Relaxed crystal structures

CsAsS2 (C2/m), relaxed in r2SCAN+rVV10:
{"group": "C2/m", "cell": {"a": 7.328, "b": 7.734, "c": 9.165, "beta": 96.36}, "sites": [["Cs", "4i", 0.22, 0, 0.2996], ["As", "4i", 0.2884, 0, 0.9138], ["S", "4g", 0, 0.2834, 0], ["S", "4i", 0.2817, 0, 0.6779]]}

CsAs2S3 (Pmmn), relaxed in r2SCAN:
{"group": "Pmmn", "origin": 1, "cell": {"a": 7.351, "b": 17.968, "c": 6.001}, "sites": [["Cs", "4e", 0, 0.306, 0.2994], ["As", "4f", 0.1782, 0, 0.4013], ["As", "4e", 0, 0.0973, 0.9252], ["S", "8g", 0.2307, 0.1001, 0.1927], ["S", "4e", 0, 0.209, 0.8018]]}

CsAs2S3 (Pmmn), relaxed in r2SCAN+rVV10:
{"group": "Pmmn", "origin": 1, "cell": {"a": 7.198, "b": 17.551, "c": 5.873}, "sites": [["Cs", "4e", 0, 0.3113, 0.2997], ["As", "4f", 0.182, 0, 0.4205], ["As", "4e", 0, 0.0976, 0.9327], ["S", "8g", 0.2355, 0.102, 0.2058], ["S", "4e", 0, 0.211, 0.8008]]}

CsAsS (R-3), relaxed in r2SCAN+rVV10:
{"group": "R-3", "cell": {"a": 20.718, "c": 5.197}, "sites": [["Cs", "18f", 0.2563, 0.1902, 0.4929], ["As", "18f", 0.1121, 0.0301, 0.1345], ["S", "18f", 0.2256, 0.0617, 0.9928]]}

(As4SeS2)(As4S3) (P1), relaxed in r2SCAN+rVV10:
{"group": "P1", "cell": {"a": 6.146, "b": 10.036, "c": 6.583, "alpha": 90.17, "beta": 111.55, "gamma": 89.89}, "sites": [["As", "1a", 0.9337, 0.25, 0.9641], ["As", "1a", 0.1494, 0.2429, 0.5331], ["As", "1a", 0.7719, 0.1181, 0.4116], ["As", "1a", 0.7703, 0.3658, 0.4173], ["As", "1a", 0.0624, 0.7394, 0.037], ["As", "1a", 0.837, 0.7386, 0.4584], ["As", "1a", 0.2137, 0.8636, 0.5754], ["As", "1a", 0.2164, 0.6155, 0.5753], ["S", "1a", 0.2631, 0.2457, 0.895], ["S", "1a", 0.7455, 0.4144, 0.7378], ["S", "1a", 0.727, 0.7385, 0.0975], ["S", "1a", 0.2418, 0.9094, 0.2563], ["S", "1a", 0.2438, 0.5697, 0.2554], ["Se", "1a", 0.7404, 0.0637, 0.7466]]}

SbAs7S6 (Pm), relaxed in r2SCAN+rVV10:
{"group": "Pm", "cell": {"a": 6.144, "b": 9.942, "c": 6.83, "beta": 113.75}, "sites": [["Sb", "1a", 0.9337, 0, 0.99], ["As", "1a", 0.1487, 0, 0.5584], ["As", "2c", 0.7632, 0.1254, 0.4376], ["S", "1a", 0.2862, 0, 0.9123], ["S", "2c", 0.7376, 0.181, 0.7413], ["As", "1b", 0.0315, 0.5, 0.0445], ["As", "1b", 0.8233, 0.5, 0.4578], ["As", "2c", 0.2065, 0.3749, 0.5744], ["S", "1b", 0.699, 0.5, 0.1042], ["S", "2c", 0.222, 0.3291, 0.2619]]}

SbAs7S6 (Pm), relaxed in r2SCAN+D4:
{"group": "Pm", "cell": {"a": 6.187, "b": 9.992, "c": 6.874, "beta": 113.93}, "sites": [["Sb", "1a", 0.9337, 0, 0.987], ["As", "1a", 0.1464, 0, 0.5584], ["As", "2c", 0.7636, 0.1246, 0.438], ["S", "1a", 0.2835, 0, 0.9101], ["S", "2c", 0.7381, 0.1799, 0.7394], ["As", "1b", 0.0321, 0.5, 0.0449], ["As", "1b", 0.8264, 0.5, 0.4554], ["As", "2c", 0.207, 0.3757, 0.5714], ["S", "1b", 0.7023, 0.5, 0.104], ["S", "2c", 0.2219, 0.3301, 0.2611]]}

(As4SeS2)(As4S3)2 (P-1), relaxed in r2SCAN+D4:
{"group": "P-1", "cell": {"a": 11.659, "b": 10.068, "c": 10.59, "alpha": 90.12, "beta": 112.74, "gamma": 90}, "sites": [["As", "2i", 0.6378, 0.2589, 0.3313], ["As", "2i", 0.5617, 0.2519, 0.9735], ["As", "2i", 0.398, 0.1274, 0.0208], ["As", "2i", 0.399, 0.3742, 0.0248], ["As", "2i", 0.9633, 0.2501, 0.995], ["As", "2i", 0.8997, 0.252, 0.6414], ["As", "2i", 0.7346, 0.1279, 0.6871], ["As", "2i", 0.7348, 0.3749, 0.689], ["As", "2i", 0.294, 0.2516, 0.6612], ["As", "2i", 0.2295, 0.2504, 0.3074], ["As", "2i", 0.0649, 0.1268, 0.3545], ["As", "2i", 0.0645, 0.3739, 0.3541], ["S", "2i", 0.7215, 0.2551, 0.1741], ["S", "2i", 0.4996, 0.4226, 0.245], ["S", "2i", 0.0553, 0.2507, 0.8449], ["S", "2i", 0.8305, 0.0812, 0.9078], ["S", "2i", 0.8311, 0.4196, 0.9102], ["S", "2i", 0.3855, 0.2515, 0.5106], ["S", "2i", 0.1617, 0.0819, 0.5753], ["S", "2i", 0.161, 0.4202, 0.5751], ["Se", "2i", 0.5009, 0.0736, 0.2532]]}

(As4SeS2)(As4S3)2 (P-1), relaxed in r2SCAN+rVV10:
{"group": "P-1", "cell": {"a": 11.599, "b": 10.019, "c": 10.515, "alpha": 90.12, "beta": 112.61, "gamma": 90}, "sites": [["As", "2i", 0.6386, 0.2588, 0.3321], ["As", "2i", 0.5623, 0.2518, 0.9718], ["As", "2i", 0.3977, 0.1266, 0.0198], ["As", "2i", 0.3987, 0.3748, 0.0238], ["As", "2i", 0.9641, 0.2502, 0.9958], ["As", "2i", 0.9001, 0.252, 0.6396], ["As", "2i", 0.7342, 0.1271, 0.6862], ["As", "2i", 0.7343, 0.3755, 0.688], ["As", "2i", 0.2948, 0.2515, 0.6621], ["As", "2i", 0.2302, 0.2504, 0.3057], ["As", "2i", 0.0646, 0.1261, 0.3534], ["As", "2i", 0.0643, 0.3746, 0.3531], ["S", "2i", 0.723, 0.255, 0.1737], ["S", "2i", 0.4998, 0.4235, 0.2455], ["S", "2i", 0.0567, 0.2508, 0.8444], ["S", "2i", 0.8308, 0.0802, 0.9085], ["S", "2i", 0.8314, 0.4207, 0.9107], ["S", "2i", 0.387, 0.2514, 0.5102], ["S", "2i", 0.1618, 0.0808, 0.5758], ["S", "2i", 0.1614, 0.4212, 0.5757], ["Se", "2i", 0.5012, 0.0723, 0.2538]]}

(As4SeS2)(As4S3)2 (Cm), relaxed in r2SCAN+rVV10:
{"group": "Cm", "cell": {"a": 17.08, "b": 9.847, "c": 6.531, "beta": 89.88}, "sites": [["As", "2a", 0.998, 0, 0.484], ["As", "2a", 0.0863, 0, 0.9764], ["As", "4b", 0.9599, 0.1266, 0.9837], ["Se", "2a", 0.1234, 0, 0.323], ["S", "4b", 0.9434, 0.1734, 0.3147], ["As", "2a", 0.6696, 0, 0.8149], ["As", "2a", 0.7533, 0, 0.3187], ["As", "4b", 0.6267, 0.1268, 0.3208], ["S", "2a", 0.7847, 0, 0.649], ["S", "4b", 0.6121, 0.1736, 0.6519], ["As", "2a", 0.3373, 0, 0.1479], ["As", "2a", 0.422, 0, 0.6532], ["As", "4b", 0.2955, 0.1269, 0.6534], ["S", "2a", 0.4527, 0, 0.9838], ["S", "4b", 0.2795, 0.1731, 0.9839]]}

(As4SeS2)(As4S3)2 (Cm), relaxed in r2SCAN+rVV10:
{"group": "Cm", "cell": {"a": 10.392, "b": 9.848, "c": 11.597, "beta": 112.27}, "sites": [["As", "2a", 0.3241, 0, 0.155], ["As", "2a", 0.9563, 0, 0.1041], ["As", "4b", 0.003, 0.1266, 0.9378], ["Se", "2a", 0.1753, 0, 0.2688], ["S", "4b", 0.2291, 0.1734, 0.0259], ["As", "2a", 0.9849, 0, 0.4962], ["As", "2a", 0.6253, 0, 0.4381], ["As", "4b", 0.6716, 0.1268, 0.2714], ["S", "2a", 0.8336, 0, 0.5919], ["S", "4b", 0.8971, 0.1734, 0.3644], ["As", "2a", 0.6527, 0, 0.8248], ["As", "2a", 0.2954, 0, 0.7765], ["As", "4b", 0.3354, 0.1269, 0.6068], ["S", "2a", 0.5068, 0, 0.9261], ["S", "4b", 0.5613, 0.1732, 0.6938]]}
